Relaxed surfaces of Sn3As4 (I-42m)

Miller indices refer to the conventional cell with roughly a = 5.8 Å, c = 11.6 Å. A slab's termination, or an adsorbate's site, needn't be the most stable one. Unless it was free, the lattice is the bulk crystal's, which may come from another functional.

A (001) slab (12 As and 9 Sn atoms), relaxed in r2SCAN+rVV10 with the first 10 atoms held:
21
Lattice="5.7713 0 0 0 5.7713 0 0 0 30.3971" pbc="T T F"
As 4.542 1.229 11.685
As 1.229 4.542 11.685
Sn 2.886 2.886 12.926
As 1.229 1.229 14.167
As 4.542 4.542 14.167
Sn 2.886 0 15.819
Sn 0 2.886 15.819
As 4.115 1.657 17.471
As 1.657 4.115 17.471
Sn 0 0 18.712
Sn 0 0 6.989
As 1.612 1.612 8.376
As 4.16 4.16 8.376
Sn 2.886 0 10.031
Sn 0 2.886 10.031
As 1.729 1.729 19.877
As 4.042 4.042 19.877
Sn 2.886 0 21.529
Sn 0 2.886 21.529
As 4.903 0.868 23.136
As 0.868 4.903 23.136

A (100) slab (16 As and 12 Sn atoms), relaxed in r2SCAN+rVV10:
28
Lattice="5.7713 0 0 0 11.5722 0 0 0 26.2503" pbc="T T F"
As 0.888 0.851 7.319
As 4.884 10.721 7.319
Sn 5.553 2.815 8.793
Sn 0.218 8.757 8.793
Sn 2.886 0 8.975
As 1.601 4.453 9.925
As 4.17 7.119 9.925
As 4.461 1.296 10.633
As 1.311 10.276 10.633
Sn 0 5.786 11.575
Sn 2.764 2.94 11.731
Sn 3.007 8.632 11.731
As 1.203 1.184 12.939
As 4.569 10.388 12.939
As 4.088 4.602 13.311
As 1.683 6.97 13.311
Sn 5.65 2.846 14.519
Sn 0.122 8.726 14.519
Sn 2.886 0 14.675
As 1.575 4.49 15.617
As 4.196 7.082 15.617
As 4.487 1.333 16.325
As 1.285 10.239 16.325
Sn 0 5.786 17.275
Sn 2.667 2.971 17.457
Sn 3.104 8.602 17.457
As 3.773 4.935 18.932
As 1.998 6.638 18.932

A (001) slab (24 As and 18 Sn atoms), relaxed in r2SCAN+rVV10 with the first 24 atoms held:
42
Lattice="8.1619 0 0 0 8.1619 0 0 0 31.6383" pbc="T T F"
As 0 1.738 11.685
As 4.081 2.343 11.685
As 4.081 5.819 11.685
As 0 6.424 11.685
Sn 4.081 0 12.926
Sn 0 4.081 12.926
As 1.738 0 14.167
As 6.424 0 14.167
As 2.343 4.081 14.167
As 5.819 4.081 14.167
Sn 2.04 2.04 15.819
Sn 6.121 2.04 15.819
Sn 2.04 6.121 15.819
Sn 6.121 6.121 15.819
As 4.081 1.738 17.471
As 0 2.343 17.471
As 0 5.819 17.471
As 4.081 6.424 17.471
Sn 0 0 18.712
Sn 4.081 4.081 18.712
As 2.343 0 19.953
As 5.819 0 19.953
As 1.738 4.081 19.953
As 6.424 4.081 19.953
Sn 0 0 6.989
As 2.29 0 8.394
As 5.872 0 8.394
As 1.231 4.081 8.388
As 6.931 4.081 8.388
Sn 1.971 2.049 10.025
Sn 6.191 2.049 10.025
Sn 1.971 6.113 10.025
Sn 6.191 6.113 10.025
Sn 2.048 2.11 21.614
Sn 6.114 2.11 21.614
Sn 2.048 6.052 21.614
Sn 6.114 6.052 21.614
As 0 1.792 23.246
As 4.081 2.849 23.249
As 4.081 5.312 23.249
As 0 6.37 23.246
Sn 0 4.081 24.652

A (101) slab (12 As and 9 Sn atoms), relaxed in r2SCAN+rVV10 with the first 9 atoms held:
21
Lattice="5.7713 0 0 -2.8857 6.4657 0 0 0 29.0286" pbc="T T F"
As 1.657 2.231 11.559
Sn 2.886 0.013 12.305
As -1.657 4.452 12.667
Sn 0 2.602 13.596
As 4.115 0.752 14.524
Sn 2.886 5.191 14.887
As 1.657 2.974 15.632
As -1.229 6.121 16.724
Sn 0 3.903 17.469
Sn 2.487 3.055 7.299
As 1.405 0.546 7.549
Sn 0.223 5.054 8.417
As 4.202 3.322 9.342
Sn 0.028 1.224 9.705
As 1.713 5.521 10.581
As 4.098 1.978 18.039
Sn 0.109 0.177 18.818
As 1.438 4.562 19.59
Sn 3.354 2.77 20.501
As 1.502 0.595 21.029
As -0.282 4.957 21.321

A (213) slab (20 As and 15 Sn atoms), relaxed in r2SCAN+rVV10 with the first 14 atoms held:
35
Lattice="7.0805 0 0 2.3521 12.6889 0 0 0 24.8566" pbc="T T F"
Sn 2.352 8.751 10.442
As 8.418 11.2 10.368
As 2.016 0.185 10.835
Sn 5.892 10.72 10.978
As 6.066 1.865 11.281
As 2.365 4.253 11.43
Sn 3.54 1.969 12.051
As 6.066 6.386 12.513
Sn 7.08 3.937 12.587
As 2.016 8.06 12.98
Sn 3.54 5.906 13.124
As 6.066 9.74 13.426
As 2.365 12.128 13.575
Sn 3.54 9.844 14.196
As 4.378 1.104 7.296
Sn 8.497 11.768 7.716
Sn 1.813 0.773 8.236
As 4.647 5.066 8.279
Sn 6.032 2.687 8.696
As 8.33 6.991 8.777
As 2.321 4.765 9.012
As 4.741 9.042 9.3
Sn 5.894 6.721 9.883
As 3.737 1.647 14.637
Sn 7.06 11.864 14.67
As 6.907 3.203 15.178
Sn 1.332 0.846 15.378
As 3.689 5.167 15.653
As 6.958 7.581 15.884
Sn 1.123 5.336 16.062
As 3.403 9.598 16.783
Sn 4.672 7.132 17.32
As 6.822 11.659 17.255
As 4.394 11.722 17.557
Sn 7.924 9.21 17.882
